Relaxed structures from a DFT study of the etch step (*O)SiF3 + CHF3(g) → *OCHF2 + SiF4(g) (CHF3 breaking the last Si-O back bond; once the site has reacted with 1 HF) on amorphous SiO2 with 4.1 F per nm²

They can include metastable forms, forms that only their symmetry keeps from distorting, and reference structures, such as a clean host or a free molecule. Many lattices were held, and may come from another functional. Learned potentials proposed many of the starting structures, and made any amorphous part.

A slab (1 C, 10 F, 8 H, 54 O and 29 Si atoms), relaxed in r2SCAN+rVV10 with the first 34 atoms held:
102
Lattice="12.0481 0 0 -0.1842 12.0409 0 0 0 27.5" pbc="T T F"
H 6.495 8.504 6
H 1.397 2.37 6.221
H 5.891 4.253 6.189
H 11.44 11.547 6.235
O 0.269 11.591 6.618
O 0.771 2.226 6.933
O 8.161 3.645 7.092
H 10.633 4.226 7.212
Si 6.606 3.958 7.436
Si 6.571 8.685 7.449
Si 0.771 0.764 7.654
O 7.192 10.182 7.743
H 2.94 4.14 7.884
Si 9.444 3.98 8.027
O 5.941 2.668 8.148
O 7.549 7.546 8.092
O 5.076 8.57 8.086
O 2.237 0.405 8.21
O 6.488 5.182 8.481
O 9.145 0.083 8.704
O 11.695 0.874 8.784
O 9.067 5.368 8.81
O 3.884 10.753 8.875
O 9.703 2.679 8.951
Si 7.654 6.183 8.968
Si 7.948 10.878 9
Si 3.326 0.06 9.347
Si 10.2 1.178 9.301
Si 4.285 9.267 9.312
O 8.806 9.659 9.647
O 2.968 8.441 9.835
O 6.863 11.426 10.101
O 5.329 9.28 10.562
O 2.308 11.819 10.685
Si 3.014 4.293 9.329
O 2.996 5.887 9.474
O 4.471 1.164 9.663
Si 5.36 2.516 9.66
O 4.387 3.751 9.992
O 1.811 3.566 10.142
O 7.294 6.457 10.507
Si 2.838 7.025 10.579
O 6.546 2.619 10.778
O 10.352 1.112 10.905
Si 9.172 9.461 11.226
O 1.384 6.792 11.277
O 10.65 10.006 11.524
O 11.746 3.295 11.562
O 4.113 7.036 11.592
Si 1.32 3.308 11.667
O 9.006 7.937 11.701
Si 7.109 11.499 11.71
O 9.059 3.216 11.761
Si 10.471 2.379 11.912
Si 4.985 8.383 11.922
O 7.984 0.875 12.047
Si 7.625 2.445 11.967
Si 7.669 7.046 11.965
Si 1.993 0.273 12.137
O 8.13 10.334 12.101
O 1.947 1.908 12.223
O 0.313 11.787 12.367
O 6.409 7.919 12.523
O 1.743 4.577 12.617
Si 1.187 6.109 12.741
O 5.852 11.405 12.734
H 8.598 5.199 12.81
Si 11.386 10.598 12.833
O 4.034 9.262 12.888
O 7.956 5.881 13.041
O 2.747 11.604 13.251
O 10.702 1.863 13.415
O 11.735 6.055 13.399
O 0.173 9.344 13.425
O 7.148 2.846 13.464
O 1.937 7.195 13.704
O 10.327 11.281 13.874
Si 3.37 10.279 13.96
Si 1.143 8.465 14.384
Si 5.885 11.442 14.378
Si 10.252 0.731 14.472
F 8.476 8.327 14.541
Si 7.372 1.963 14.813
O 6.161 0.908 14.928
O 8.733 1.094 14.878
O 2.286 9.491 14.876
F 7.122 10.616 14.883
O 4.542 10.782 14.943
Si 11.505 6.322 15.005
O 9.936 6.327 15.325
O 0.15 7.734 15.448
Si 8.737 7.316 15.71
F 11.145 0.865 15.755
F 0.137 5.144 15.788
F 7.304 2.957 16.024
F 7.451 6.482 16.015
F 10.002 3.538 16.832
F 9.09 8.154 16.984
H 8.34 4.417 17.529
C 9.361 4.175 17.826
F 10.048 5.296 18.113
F 9.375 3.388 18.904

A slab (1 C, 10 F, 8 H, 54 O and 29 Si atoms), relaxed in r2SCAN+rVV10 with the first 34 atoms held:
102
Lattice="12.0481 0 0 -0.1842 12.0409 0 0 0 27.5" pbc="T T F"
H 6.495 8.504 6
H 1.397 2.37 6.221
H 5.891 4.253 6.189
H 11.44 11.547 6.235
O 0.269 11.591 6.618
O 0.771 2.226 6.933
O 8.161 3.645 7.092
H 10.633 4.226 7.212
Si 6.606 3.958 7.436
Si 6.571 8.685 7.449
Si 0.771 0.764 7.654
O 7.192 10.182 7.743
H 2.94 4.14 7.884
Si 9.444 3.98 8.027
O 5.941 2.668 8.148
O 7.549 7.546 8.092
O 5.076 8.57 8.086
O 2.237 0.405 8.21
O 6.488 5.182 8.481
O 9.145 0.083 8.704
O 11.695 0.874 8.784
O 9.067 5.368 8.81
O 3.884 10.753 8.875
O 9.703 2.679 8.951
Si 7.654 6.183 8.968
Si 7.948 10.878 9
Si 3.326 0.06 9.347
Si 10.2 1.178 9.301
Si 4.285 9.267 9.312
O 8.806 9.659 9.647
O 2.968 8.441 9.835
O 6.863 11.426 10.101
O 5.329 9.28 10.562
O 2.308 11.819 10.685
Si 3.02 4.29 9.326
O 3.007 5.885 9.46
O 4.472 1.164 9.662
Si 5.363 2.515 9.662
O 4.39 3.75 9.993
O 1.815 3.558 10.13
O 7.293 6.484 10.502
Si 2.845 7.02 10.566
O 6.549 2.623 10.777
O 10.35 1.108 10.904
Si 9.163 9.461 11.231
O 1.389 6.786 11.254
O 11.747 3.295 11.539
O 10.639 10.007 11.533
O 4.116 7.031 11.584
Si 1.32 3.3 11.654
O 8.994 7.944 11.743
Si 7.103 11.504 11.709
O 9.059 3.211 11.761
Si 10.471 2.382 11.903
Si 4.974 8.387 11.92
Si 7.623 2.454 11.973
Si 7.651 7.051 11.974
Si 1.986 0.268 12.136
O 7.973 0.878 12.052
O 8.125 10.339 12.103
O 1.944 1.902 12.217
O 0.304 11.784 12.354
O 6.395 7.931 12.532
O 1.752 4.57 12.599
Si 1.19 6.1 12.714
O 5.842 11.396 12.728
Si 11.378 10.603 12.838
O 4.009 9.258 12.88
H 8.725 5.401 13.023
O 7.889 5.877 13.046
O 2.724 11.592 13.26
O 10.723 1.877 13.404
O 11.732 6.032 13.351
O 0.159 9.348 13.433
O 7.126 2.84 13.467
O 1.919 7.186 13.69
O 10.337 11.302 13.888
Si 3.347 10.263 13.964
Si 1.116 8.446 14.38
Si 5.874 11.417 14.37
Si 10.267 0.759 14.472
Si 7.368 1.959 14.815
O 6.184 0.871 14.938
O 8.748 1.123 14.861
O 2.266 9.465 14.881
F 7.099 10.549 14.856
O 4.527 10.769 14.938
Si 11.504 6.265 14.958
O 9.899 6.152 15.146
O 0.105 7.69 15.418
F 9.411 8.984 15.529
F 11.178 0.926 15.74
F 0.179 5.114 15.75
F 7.283 2.95 16.024
H 8.09 5.814 15.972
C 9.152 5.793 16.225
F 9.504 4.561 16.654
F 9.053 11.148 16.83
Si 9.103 9.587 16.938
F 9.395 6.646 17.262
F 7.729 9.061 17.456
F 10.241 9.215 17.938

A slab (1 C, 10 F, 8 H, 54 O and 29 Si atoms), relaxed in r2SCAN+rVV10 with the first 34 atoms held:
102
Lattice="12.0481 0 0 -0.1842 12.0409 0 0 0 27.5" pbc="T T F"
H 6.495 8.504 6
H 1.397 2.37 6.221
H 5.891 4.253 6.189
H 11.44 11.547 6.235
O 0.269 11.591 6.618
O 0.771 2.226 6.933
O 8.161 3.645 7.092
H 10.633 4.226 7.212
Si 6.606 3.958 7.436
Si 6.571 8.685 7.449
Si 0.771 0.764 7.654
O 7.192 10.182 7.743
H 2.94 4.14 7.884
Si 9.444 3.98 8.027
O 5.941 2.668 8.148
O 7.549 7.546 8.092
O 5.076 8.57 8.086
O 2.237 0.405 8.21
O 6.488 5.182 8.481
O 9.145 0.083 8.704
O 11.695 0.874 8.784
O 9.067 5.368 8.81
O 3.884 10.753 8.875
O 9.703 2.679 8.951
Si 7.654 6.183 8.968
Si 7.948 10.878 9
Si 3.326 0.06 9.347
Si 10.2 1.178 9.301
Si 4.285 9.267 9.312
O 8.806 9.659 9.647
O 2.968 8.441 9.835
O 6.863 11.426 10.101
O 5.329 9.28 10.562
O 2.308 11.819 10.685
Si 3.017 4.294 9.33
O 2.997 5.888 9.476
O 4.471 1.165 9.662
Si 5.361 2.516 9.66
O 4.389 3.752 9.992
O 1.815 3.563 10.143
O 7.282 6.453 10.503
Si 2.84 7.026 10.581
O 6.547 2.62 10.778
O 10.355 1.109 10.904
Si 9.173 9.46 11.225
O 1.386 6.793 11.277
O 11.741 3.297 11.549
O 10.651 9.997 11.534
O 4.117 7.039 11.592
Si 1.315 3.305 11.665
O 9.007 7.931 11.677
Si 7.111 11.5 11.711
O 9.059 3.217 11.762
Si 10.471 2.378 11.906
Si 4.992 8.384 11.925
O 7.993 0.875 12.037
Si 7.625 2.444 11.967
Si 7.672 7.045 11.955
Si 1.993 0.268 12.139
O 8.132 10.333 12.1
O 1.939 1.903 12.222
O 0.317 11.772 12.367
O 6.419 7.921 12.524
O 1.726 4.574 12.619
Si 1.176 6.109 12.74
O 5.861 11.419 12.745
H 8.633 5.216 12.788
Si 11.394 10.583 12.842
O 4.047 9.264 12.896
O 7.981 5.886 13.029
O 2.746 11.596 13.252
O 10.712 1.863 13.408
O 11.718 6.068 13.391
O 0.177 9.33 13.437
O 7.145 2.836 13.464
O 1.936 7.182 13.707
O 10.349 11.276 13.891
Si 3.375 10.276 13.967
Si 1.149 8.451 14.394
Si 5.888 11.448 14.39
Si 10.264 0.729 14.464
F 8.854 8.519 14.466
Si 7.387 1.964 14.818
O 8.743 1.082 14.859
O 2.293 9.479 14.881
F 7.116 10.601 14.888
O 4.539 10.795 14.949
O 6.178 0.909 14.955
Si 11.476 6.324 14.998
O 9.911 6.346 15.354
O 0.158 7.71 15.458
Si 8.782 7.463 15.63
F 7.353 6.848 15.692
F 11.145 0.904 15.754
F 0.058 5.095 15.755
F 7.392 2.967 16.02
H 9.858 3.919 16.842
F 9.073 8.214 16.97
F 8.544 5.151 17.729
C 9.6 4.323 17.823
F 10.625 5.023 18.329
F 9.289 3.343 18.675

A slab (1 C, 10 F, 8 H, 54 O and 29 Si atoms), relaxed in r2SCAN+rVV10 with the first 34 atoms held:
102
Lattice="12.0481 0 0 -0.1842 12.0409 0 0 0 27.5" pbc="T T F"
H 6.495 8.504 6
H 1.397 2.37 6.221
H 5.891 4.253 6.189
H 11.44 11.547 6.235
O 0.269 11.591 6.618
O 0.771 2.226 6.933
O 8.161 3.645 7.092
H 10.633 4.226 7.212
Si 6.606 3.958 7.436
Si 6.571 8.685 7.449
Si 0.771 0.764 7.654
O 7.192 10.182 7.743
H 2.94 4.14 7.884
Si 9.444 3.98 8.027
O 5.941 2.668 8.148
O 7.549 7.546 8.092
O 5.076 8.57 8.086
O 2.237 0.405 8.21
O 6.488 5.182 8.481
O 9.145 0.083 8.704
O 11.695 0.874 8.784
O 9.067 5.368 8.81
O 3.884 10.753 8.875
O 9.703 2.679 8.951
Si 7.654 6.183 8.968
Si 7.948 10.878 9
Si 3.326 0.06 9.347
Si 10.2 1.178 9.301
Si 4.285 9.267 9.312
O 8.806 9.659 9.647
O 2.968 8.441 9.835
O 6.863 11.426 10.101
O 5.329 9.28 10.562
O 2.308 11.819 10.685
Si 3.012 4.295 9.329
O 2.993 5.89 9.47
O 4.471 1.165 9.662
Si 5.36 2.518 9.662
O 4.384 3.751 9.99
O 1.806 3.574 10.144
O 7.306 6.473 10.505
Si 2.839 7.025 10.578
O 6.541 2.628 10.786
O 10.347 1.11 10.904
Si 9.172 9.467 11.227
O 1.388 6.794 11.282
O 10.653 10.015 11.509
O 11.743 3.288 11.566
O 4.116 7.033 11.587
Si 1.317 3.311 11.669
O 9.004 7.952 11.74
Si 7.106 11.501 11.709
O 9.056 3.216 11.764
Si 10.465 2.374 11.914
Si 4.982 8.384 11.92
O 7.976 0.878 12.044
Si 7.62 2.449 11.978
Si 7.667 7.051 11.972
Si 1.997 0.281 12.136
O 8.137 10.346 12.102
O 1.958 1.915 12.22
O 0.31 11.808 12.356
O 6.405 7.922 12.523
O 1.731 4.578 12.625
Si 1.184 6.114 12.746
O 5.846 11.394 12.725
H 8.585 5.187 12.796
Si 11.399 10.605 12.814
O 4.019 9.26 12.879
O 7.946 5.871 13.032
O 2.743 11.607 13.253
O 10.694 1.847 13.413
O 11.727 6.07 13.394
O 0.209 9.355 13.377
O 7.155 2.843 13.479
O 1.934 7.193 13.715
O 10.345 11.265 13.876
Si 3.37 10.279 13.957
Si 1.145 8.478 14.37
Si 5.888 11.431 14.369
Si 10.24 0.714 14.464
Si 7.368 1.948 14.826
O 6.151 0.896 14.913
O 8.718 1.051 14.863
O 2.285 9.498 14.88
F 7.13 10.607 14.864
O 4.545 10.77 14.938
Si 11.46 6.38 14.983
F 7.924 8.03 14.973
O 9.895 6.382 15.259
O 0.117 7.783 15.424
F 11.135 0.86 15.754
F 0.095 5.226 15.818
F 10.003 3.471 15.923
Si 8.512 6.893 15.874
F 7.486 5.726 15.997
F 7.289 2.904 16.058
C 10.29 3.442 17.243
F 8.75 7.496 17.301
H 11.356 3.263 17.389
F 9.555 2.487 17.811
F 9.926 4.625 17.762

A slab (1 C, 10 F, 8 H, 54 O and 29 Si atoms), relaxed in r2SCAN+rVV10 with the first 34 atoms held:
102
Lattice="12.0481 0 0 -0.1842 12.0409 0 0 0 27.5" pbc="T T F"
H 6.495 8.504 6
H 1.397 2.37 6.221
H 5.891 4.253 6.189
H 11.44 11.547 6.235
O 0.269 11.591 6.618
O 0.771 2.226 6.933
O 8.161 3.645 7.092
H 10.633 4.226 7.212
Si 6.606 3.958 7.436
Si 6.571 8.685 7.449
Si 0.771 0.764 7.654
O 7.192 10.182 7.743
H 2.94 4.14 7.884
Si 9.444 3.98 8.027
O 5.941 2.668 8.148
O 7.549 7.546 8.092
O 5.076 8.57 8.086
O 2.237 0.405 8.21
O 6.488 5.182 8.481
O 9.145 0.083 8.704
O 11.695 0.874 8.784
O 9.067 5.368 8.81
O 3.884 10.753 8.875
O 9.703 2.679 8.951
Si 7.654 6.183 8.968
Si 7.948 10.878 9
Si 3.326 0.06 9.347
Si 10.2 1.178 9.301
Si 4.285 9.267 9.312
O 8.806 9.659 9.647
O 2.968 8.441 9.835
O 6.863 11.426 10.101
O 5.329 9.28 10.562
O 2.308 11.819 10.685
Si 3.017 4.294 9.33
O 2.995 5.888 9.478
O 4.471 1.165 9.662
Si 5.362 2.516 9.661
O 4.39 3.752 9.991
O 1.815 3.565 10.143
O 7.287 6.453 10.506
Si 2.84 7.026 10.582
O 6.547 2.621 10.78
O 10.356 1.11 10.904
Si 9.174 9.461 11.224
O 1.387 6.793 11.285
O 10.653 10 11.527
O 11.744 3.298 11.553
O 4.116 7.04 11.594
Si 1.318 3.306 11.665
O 9.009 7.932 11.682
Si 7.113 11.501 11.711
O 9.061 3.217 11.76
Si 10.472 2.379 11.908
Si 4.99 8.386 11.924
O 7.993 0.876 12.037
Si 7.627 2.445 11.969
Si 7.672 7.048 11.958
Si 1.994 0.271 12.138
O 8.133 10.333 12.1
O 1.944 1.905 12.222
O 0.317 11.778 12.365
O 6.418 7.924 12.523
O 1.736 4.573 12.621
Si 1.185 6.106 12.748
O 5.862 11.417 12.744
H 8.613 5.213 12.815
Si 11.393 10.589 12.834
O 4.044 9.265 12.895
O 7.97 5.895 13.042
O 2.748 11.601 13.252
O 10.713 1.86 13.408
O 11.731 6.051 13.409
O 0.18 9.335 13.426
O 7.151 2.84 13.465
O 1.937 7.186 13.714
O 10.344 11.274 13.882
Si 3.377 10.282 13.965
Si 1.15 8.461 14.389
Si 5.89 11.454 14.389
Si 10.264 0.727 14.465
F 8.72 8.479 14.469
Si 7.391 1.97 14.823
O 6.178 0.916 14.948
O 8.743 1.08 14.861
O 2.292 9.488 14.88
F 7.116 10.608 14.894
O 4.541 10.799 14.948
Si 11.478 6.334 15.005
O 9.911 6.364 15.341
O 0.151 7.731 15.456
Si 8.755 7.436 15.644
F 11.156 0.883 15.748
F 0.061 5.149 15.825
F 7.358 6.77 15.808
F 7.379 2.968 16.025
F 9.098 8.222 16.958
F 8.918 5.513 18.033
H 10.676 6.444 18.307
F 10.667 4.511 18.842
C 10.035 5.686 18.765
F 9.673 6.059 19.996

A slab (1 C, 10 F, 8 H, 54 O and 29 Si atoms), relaxed in r2SCAN+rVV10 with the first 34 atoms held:
102
Lattice="12.0481 0 0 -0.1842 12.0409 0 0 0 27.5" pbc="T T F"
H 6.495 8.504 6
H 1.397 2.37 6.221
H 5.891 4.253 6.189
H 11.44 11.547 6.235
O 0.269 11.591 6.618
O 0.771 2.226 6.933
O 8.161 3.645 7.092
H 10.633 4.226 7.212
Si 6.606 3.958 7.436
Si 6.571 8.685 7.449
Si 0.771 0.764 7.654
O 7.192 10.182 7.743
H 2.94 4.14 7.884
Si 9.444 3.98 8.027
O 5.941 2.668 8.148
O 7.549 7.546 8.092
O 5.076 8.57 8.086
O 2.237 0.405 8.21
O 6.488 5.182 8.481
O 9.145 0.083 8.704
O 11.695 0.874 8.784
O 9.067 5.368 8.81
O 3.884 10.753 8.875
O 9.703 2.679 8.951
Si 7.654 6.183 8.968
Si 7.948 10.878 9
Si 3.326 0.06 9.347
Si 10.2 1.178 9.301
Si 4.285 9.267 9.312
O 8.806 9.659 9.647
O 2.968 8.441 9.835
O 6.863 11.426 10.101
O 5.329 9.28 10.562
O 2.308 11.819 10.685
Si 3.015 4.294 9.33
O 2.995 5.888 9.475
O 4.471 1.165 9.662
Si 5.361 2.517 9.661
O 4.388 3.752 9.991
O 1.813 3.564 10.141
O 7.289 6.459 10.504
Si 2.838 7.026 10.581
O 6.547 2.622 10.78
O 10.354 1.109 10.904
Si 9.173 9.46 11.225
O 1.386 6.792 11.281
O 10.653 10 11.524
O 11.745 3.295 11.556
O 4.115 7.038 11.592
Si 1.319 3.306 11.666
O 9.008 7.935 11.692
Si 7.111 11.5 11.711
O 9.062 3.216 11.763
Si 10.473 2.376 11.91
Si 4.989 8.384 11.923
O 7.99 0.876 12.039
Si 7.627 2.446 11.968
Si 7.671 7.046 11.961
Si 1.994 0.271 12.138
O 8.132 10.334 12.1
O 1.946 1.905 12.222
O 0.315 11.78 12.364
O 6.413 7.918 12.524
O 1.738 4.574 12.618
Si 1.184 6.107 12.745
O 5.858 11.417 12.742
H 8.612 5.201 12.79
Si 11.395 10.587 12.832
O 4.043 9.265 12.894
O 7.967 5.878 13.029
O 2.746 11.6 13.252
O 10.712 1.854 13.41
O 11.732 6.055 13.402
O 0.185 9.335 13.42
O 7.151 2.841 13.466
O 1.941 7.186 13.709
O 10.342 11.268 13.88
Si 3.374 10.279 13.965
Si 1.149 8.457 14.388
Si 5.888 11.451 14.387
Si 10.263 0.72 14.465
F 8.566 8.372 14.507
Si 7.39 1.962 14.815
O 6.174 0.915 14.946
O 8.743 1.078 14.862
O 2.291 9.485 14.88
F 7.119 10.614 14.889
O 4.54 10.797 14.947
Si 11.487 6.325 15.007
O 9.921 6.334 15.331
O 0.15 7.728 15.45
Si 8.713 7.329 15.672
F 11.15 0.87 15.752
F 0.097 5.134 15.794
F 7.369 6.552 15.853
F 7.372 2.96 16.025
F 9.005 8.133 16.982
H 6.949 4.663 17.739
F 8.888 5.162 17.858
C 7.701 4.964 18.468
F 7.355 6.108 19.071
F 7.87 4.024 19.403

A slab (1 C, 6 F, 8 H, 54 O and 28 Si atoms), relaxed in r2SCAN+rVV10 with the first 34 atoms held:
97
Lattice="12.0481 0 0 -0.1842 12.0409 0 0 0 27.5" pbc="T T F"
H 6.495 8.504 6
H 1.397 2.37 6.221
H 5.891 4.253 6.189
H 11.44 11.547 6.235
O 0.269 11.591 6.618
O 0.771 2.226 6.933
O 8.161 3.645 7.092
H 10.633 4.226 7.212
Si 6.606 3.958 7.436
Si 6.571 8.685 7.449
Si 0.771 0.764 7.654
O 7.192 10.182 7.743
H 2.94 4.14 7.884
Si 9.444 3.98 8.027
O 5.941 2.668 8.148
O 7.549 7.546 8.092
O 5.076 8.57 8.086
O 2.237 0.405 8.21
O 6.488 5.182 8.481
O 9.145 0.083 8.704
O 11.695 0.874 8.784
O 9.067 5.368 8.81
O 3.884 10.753 8.875
O 9.703 2.679 8.951
Si 7.654 6.183 8.968
Si 7.948 10.878 9
Si 3.326 0.06 9.347
Si 10.2 1.178 9.301
Si 4.285 9.267 9.312
O 8.806 9.659 9.647
O 2.968 8.441 9.835
O 6.863 11.426 10.101
O 5.329 9.28 10.562
O 2.308 11.819 10.685
Si 3.014 4.294 9.33
O 2.996 5.889 9.473
O 4.471 1.165 9.661
Si 5.36 2.516 9.661
O 4.386 3.751 9.991
O 1.809 3.57 10.142
O 7.295 6.479 10.501
Si 2.839 7.025 10.579
O 6.545 2.621 10.779
O 10.35 1.113 10.904
Si 9.169 9.462 11.228
O 1.387 6.798 11.28
O 10.647 10.007 11.52
O 11.739 3.299 11.553
O 4.116 7.037 11.591
Si 1.312 3.311 11.665
O 8.997 7.946 11.739
Si 7.106 11.501 11.709
O 9.054 3.213 11.769
Si 10.468 2.38 11.913
Si 4.982 8.388 11.923
O 7.984 0.874 12.044
Si 7.62 2.444 11.973
Si 7.659 7.046 11.969
Si 1.993 0.278 12.135
O 8.129 10.337 12.102
O 1.947 1.913 12.218
O 0.311 11.794 12.353
O 6.405 7.925 12.534
O 1.731 4.58 12.619
Si 1.181 6.114 12.744
O 5.85 11.405 12.732
H 8.591 5.2 12.828
Si 11.393 10.601 12.823
O 4.025 9.266 12.884
O 7.92 5.865 13.027
O 2.741 11.607 13.254
O 10.722 1.848 13.405
O 11.726 6.072 13.398
O 0.195 9.351 13.398
O 7.126 2.828 13.467
O 1.933 7.193 13.713
O 10.344 11.274 13.881
Si 3.367 10.282 13.961
Si 1.141 8.472 14.378
Si 5.894 11.425 14.377
Si 10.267 0.729 14.468
Si 7.384 1.954 14.818
F 9.517 4.246 14.786
O 6.188 0.881 14.945
O 8.747 1.086 14.867
O 2.284 9.493 14.881
F 7.125 10.569 14.854
O 4.544 10.778 14.941
Si 11.509 6.336 15.006
O 9.928 6.365 15.378
O 0.122 7.76 15.434
H 8.113 5.475 15.553
C 9.176 5.268 15.66
F 11.155 0.876 15.755
F 0.176 5.171 15.786
F 7.31 2.943 16.031
F 9.453 4.807 16.893

A slab (1 C, 6 F, 8 H, 54 O and 28 Si atoms), relaxed in r2SCAN+rVV10 with the first 34 atoms held:
97
Lattice="12.0481 0 0 -0.1842 12.0409 0 0 0 27.5" pbc="T T F"
H 6.495 8.504 6
H 1.397 2.37 6.221
H 5.891 4.253 6.189
H 11.44 11.547 6.235
O 0.269 11.591 6.618
O 0.771 2.226 6.933
O 8.161 3.645 7.092
H 10.633 4.226 7.212
Si 6.606 3.958 7.436
Si 6.571 8.685 7.449
Si 0.771 0.764 7.654
O 7.192 10.182 7.743
H 2.94 4.14 7.884
Si 9.444 3.98 8.027
O 5.941 2.668 8.148
O 7.549 7.546 8.092
O 5.076 8.57 8.086
O 2.237 0.405 8.21
O 6.488 5.182 8.481
O 9.145 0.083 8.704
O 11.695 0.874 8.784
O 9.067 5.368 8.81
O 3.884 10.753 8.875
O 9.703 2.679 8.951
Si 7.654 6.183 8.968
Si 7.948 10.878 9
Si 3.326 0.06 9.347
Si 10.2 1.178 9.301
Si 4.285 9.267 9.312
O 8.806 9.659 9.647
O 2.968 8.441 9.835
O 6.863 11.426 10.101
O 5.329 9.28 10.562
O 2.308 11.819 10.685
Si 3.019 4.301 9.331
O 3.007 5.895 9.476
O 4.47 1.166 9.663
Si 5.363 2.518 9.664
O 4.388 3.752 9.99
O 1.816 3.592 10.158
O 7.271 6.484 10.495
Si 2.845 7.028 10.585
O 6.536 2.625 10.794
O 10.354 1.084 10.901
Si 9.165 9.45 11.226
O 1.395 6.8 11.288
O 11.734 3.279 11.534
O 10.658 9.966 11.519
O 4.119 7.045 11.6
O 9.064 3.187 11.735
Si 1.299 3.317 11.67
O 8.971 7.939 11.743
Si 7.115 11.506 11.708
Si 10.463 2.363 11.898
Si 4.976 8.402 11.926
Si 7.63 2.462 11.976
Si 7.63 7.039 11.962
Si 1.992 0.285 12.132
O 7.972 0.881 12.051
O 8.151 10.352 12.104
O 1.942 1.918 12.222
O 0.311 11.786 12.342
O 6.404 7.965 12.536
O 1.67 4.583 12.65
O 5.862 11.391 12.739
Si 1.157 6.13 12.752
Si 11.414 10.577 12.805
O 7.857 5.761 12.907
O 4.01 9.282 12.878
O 2.734 11.621 13.263
O 10.726 1.832 13.394
O 11.681 6.158 13.351
O 0.236 9.34 13.381
O 7.163 2.826 13.487
O 1.942 7.178 13.729
H 7.875 5.902 13.859
O 10.364 11.235 13.878
Si 3.37 10.297 13.963
Si 10.29 0.7 14.449
Si 1.175 8.471 14.383
Si 5.903 11.422 14.379
O 9.683 7.265 14.621
Si 7.421 1.934 14.821
Si 11.179 6.652 14.822
O 8.772 1.041 14.865
O 2.302 9.498 14.895
F 7.123 10.548 14.869
O 4.548 10.788 14.943
O 6.215 0.872 14.958
H 8.927 9.057 15.275
O 0.133 7.783 15.433
F 7.676 7.508 15.472
C 8.946 7.99 15.511
F 11.189 0.846 15.73
F 11.123 5.42 15.79
F 7.404 2.919 16.039
F 9.408 7.808 16.773

A slab (1 C, 6 F, 8 H, 54 O and 28 Si atoms), relaxed in r2SCAN+rVV10 with the first 34 atoms held:
97
Lattice="12.0481 0 0 -0.1842 12.0409 0 0 0 27.5" pbc="T T F"
H 6.495 8.504 6
H 1.397 2.37 6.221
H 5.891 4.253 6.189
H 11.44 11.547 6.235
O 0.269 11.591 6.618
O 0.771 2.226 6.933
O 8.161 3.645 7.092
H 10.633 4.226 7.212
Si 6.606 3.958 7.436
Si 6.571 8.685 7.449
Si 0.771 0.764 7.654
O 7.192 10.182 7.743
H 2.94 4.14 7.884
Si 9.444 3.98 8.027
O 5.941 2.668 8.148
O 7.549 7.546 8.092
O 5.076 8.57 8.086
O 2.237 0.405 8.21
O 6.488 5.182 8.481
O 9.145 0.083 8.704
O 11.695 0.874 8.784
O 9.067 5.368 8.81
O 3.884 10.753 8.875
O 9.703 2.679 8.951
Si 7.654 6.183 8.968
Si 7.948 10.878 9
Si 3.326 0.06 9.347
Si 10.2 1.178 9.301
Si 4.285 9.267 9.312
O 8.806 9.659 9.647
O 2.968 8.441 9.835
O 6.863 11.426 10.101
O 5.329 9.28 10.562
O 2.308 11.819 10.685
Si 3.018 4.304 9.333
O 3.012 5.898 9.473
O 4.47 1.164 9.661
Si 5.36 2.516 9.661
O 4.388 3.75 9.991
O 1.814 3.604 10.167
O 7.266 6.481 10.489
Si 2.841 7.028 10.585
O 6.54 2.613 10.787
O 10.346 1.099 10.902
Si 9.166 9.443 11.226
O 1.388 6.796 11.279
O 11.721 3.292 11.528
O 10.65 9.972 11.533
O 4.114 7.044 11.601
Si 1.29 3.327 11.676
O 8.983 7.924 11.708
Si 7.116 11.499 11.709
O 9.053 3.21 11.765
Si 10.462 2.369 11.903
Si 4.991 8.387 11.926
O 7.998 0.871 12.037
Si 7.62 2.437 11.975
Si 7.651 7.02 11.963
Si 1.988 0.285 12.132
O 8.134 10.33 12.104
O 1.928 1.922 12.22
O 0.307 11.79 12.342
O 6.411 7.916 12.535
O 1.635 4.592 12.663
H 8.561 5.133 12.707
O 5.865 11.425 12.743
Si 1.135 6.148 12.753
Si 11.412 10.58 12.818
O 4.047 9.283 12.886
O 7.91 5.796 12.969
O 11.656 6.211 13.341
O 2.737 11.616 13.254
O 10.724 1.844 13.398
O 0.242 9.353 13.398
O 7.152 2.819 13.477
O 1.945 7.189 13.713
O 10.361 11.25 13.885
Si 3.386 10.299 13.959
Si 1.189 8.475 14.391
Si 5.903 11.45 14.386
Si 10.285 0.713 14.457
O 9.724 7.514 14.546
Si 7.415 1.956 14.832
Si 11.129 6.746 14.8
O 8.765 1.06 14.861
O 2.324 9.498 14.893
F 7.13 10.584 14.866
O 4.55 10.811 14.944
O 6.208 0.897 14.973
H 8.943 9.236 15.323
F 7.709 7.673 15.435
O 0.167 7.781 15.448
C 8.963 8.157 15.486
F 11.182 0.867 15.738
F 10.95 5.507 15.742
F 7.412 2.951 16.036
F 9.448 7.899 16.734
